Relaxed point defects in Sc3NHf (R-3m)

Each is one defect in a periodic cell, named by the atoms that it adds and removes. Nearby atoms may have rearranged, and its site needn't be the most stable one. Unless it was free, the lattice is the bulk crystal's, which may come from another functional.

One interstitial He atom (HeHf28N28Sc84, net moment 1 μB), relaxed in r2SCAN with the lattice free:
141
Lattice="-8.0645 -2.7939 0.0008 6.4514 -5.5872 -0.0012 -19.3599 3.7276 42.0226" pbc="T T T"
He 0.007 -1.868 0.696
Sc -1.611 -6.542 1.49
Sc 1.621 -6.524 1.5
Sc 0.008 -3.797 1.524
Sc -6.386 -3.697 1.525
Sc -3.199 -3.726 1.49
Sc 3.221 -3.716 1.489
Sc -1.663 -0.903 1.525
N -3.218 -5.593 2.645
N -8.058 -2.812 2.638
N -1.593 -2.795 2.637
N 1.612 -2.791 2.636
N 0.004 -5.61 2.661
N 3.221 -5.58 2.661
N -4.813 -2.794 2.662
Sc -3.221 -7.449 3.995
Sc -4.823 -4.662 3.995
Sc -1.608 -4.668 3.995
Sc 1.624 -4.663 3.999
Sc -6.442 -1.865 4
Sc -3.22 -1.869 4
Sc 0.009 -1.868 3.989
N -4.829 -6.524 5.305
N -1.605 -6.523 5.304
N -6.444 -3.733 5.308
N -3.217 -3.731 5.305
N 0.008 -3.728 5.308
N -4.83 -0.937 5.309
N -1.602 -0.937 5.308
Sc -6.442 -5.593 6.488
Sc -3.217 -5.593 6.492
Sc 0.008 -5.592 6.492
Sc -8.056 -2.799 6.486
Sc -4.831 -2.8 6.492
Sc -1.605 -2.8 6.487
Sc -3.216 -0.006 6.493
Sc -8.057 -4.663 9.36
Sc -4.833 -4.66 9.365
Sc -1.606 -4.661 9.365
Sc 1.621 -4.661 9.368
Sc -9.671 -1.867 9.36
Sc -6.443 -1.865 9.36
Sc -3.217 -1.868 9.365
Sc -6.448 -5.59 12.011
Sc -3.221 -5.595 12.007
Sc -11.279 -2.796 12.011
Sc -8.057 -2.798 11.991
Sc -4.834 -2.795 12.007
Sc -1.603 -2.798 12.007
Sc -6.445 -0.009 12.011
Sc -8.061 -4.669 14.719
Sc -4.838 -4.658 14.713
Sc -1.607 -4.666 14.713
Sc -12.897 -1.867 14.715
Sc -9.678 -1.86 14.719
Sc -6.437 -1.864 14.718
Sc -3.215 -1.863 14.714
Hf -9.67 -5.592 17.258
Hf -6.447 -5.591 17.255
Hf -11.285 -2.797 17.256
Hf -8.059 -2.797 17.301
Hf -4.835 -2.795 17.257
Hf -9.674 -0.006 17.257
Hf -6.446 -0.005 17.256
Hf -6.441 -1.863 19.748
Hf -11.281 -4.658 19.751
Hf -8.059 -4.668 19.754
Hf -16.127 -1.869 19.752
Hf -12.898 -1.866 19.753
Hf -9.679 -1.863 19.755
Hf -11.287 0.928 19.751
Hf -9.673 -5.592 22.249
Hf -14.513 -2.79 22.248
Hf -4.827 -2.8 22.247
Hf -11.29 -2.8 22.251
Hf -8.066 -2.801 22.254
Hf -12.896 -0.001 22.251
Hf -9.671 -0.005 22.251
Hf -14.513 -4.661 24.701
Hf -11.287 -4.661 24.746
Hf -16.124 -1.866 24.747
Hf -12.902 -1.865 24.744
Hf -9.672 -1.869 24.744
Hf -14.513 0.929 24.746
Hf -11.284 0.929 24.745
Sc -17.733 -2.8 27.29
Sc -14.511 -2.789 27.283
Sc -11.291 -2.801 27.288
Sc -8.07 -2.8 27.284
Sc -19.345 -0.011 27.284
Sc -16.126 -0.004 27.288
Sc -12.9 0.002 27.288
Sc -14.514 -4.66 30.011
Sc -19.35 -1.864 29.996
Sc -16.123 -1.869 29.992
Sc -12.904 -1.866 29.995
Sc -9.673 -1.869 29.995
Sc -17.743 0.926 29.992
Sc -14.513 0.932 29.992
Sc -17.739 -2.798 32.639
Sc -14.515 -2.796 32.644
Sc -11.289 -2.797 32.637
Sc -22.58 -0.005 32.645
Sc -19.351 -0.005 32.644
Sc -16.127 -0.004 32.635
Sc -12.901 -0.003 32.638
Sc -17.74 -4.658 35.508
Sc -19.354 -1.867 35.508
Sc -16.13 -1.865 35.507
Sc -12.902 -1.864 35.506
Sc -20.968 0.928 35.509
Sc -17.74 0.927 35.507
Sc -14.515 0.928 35.509
N -19.353 -3.727 36.698
N -16.129 -3.728 36.698
N -20.967 -0.936 36.698
N -17.741 -0.935 36.698
N -14.516 -0.934 36.696
N -19.353 1.859 36.693
N -16.126 1.86 36.697
Sc -20.967 -2.797 38.004
Sc -17.741 -2.797 38.006
Sc -14.519 -2.795 37.994
Sc -22.579 -0.004 38.005
Sc -19.353 -0.007 37.994
Sc -16.127 -0.003 38.003
Sc -17.737 2.793 37.994
N -12.902 -1.867 39.345
N -20.965 0.929 39.346
N -17.742 0.929 39.345
N -22.579 -1.866 39.362
N -19.353 -1.865 39.363
N -16.127 -1.867 39.362
N -24.193 0.928 39.364
Sc -19.357 -3.728 40.511
Sc -24.196 -0.934 40.507
Sc -20.964 -0.932 40.507
Sc -17.738 -0.932 40.511
Sc -14.513 -0.938 40.506
Sc -22.577 1.856 40.512
Sc -19.353 1.859 40.453
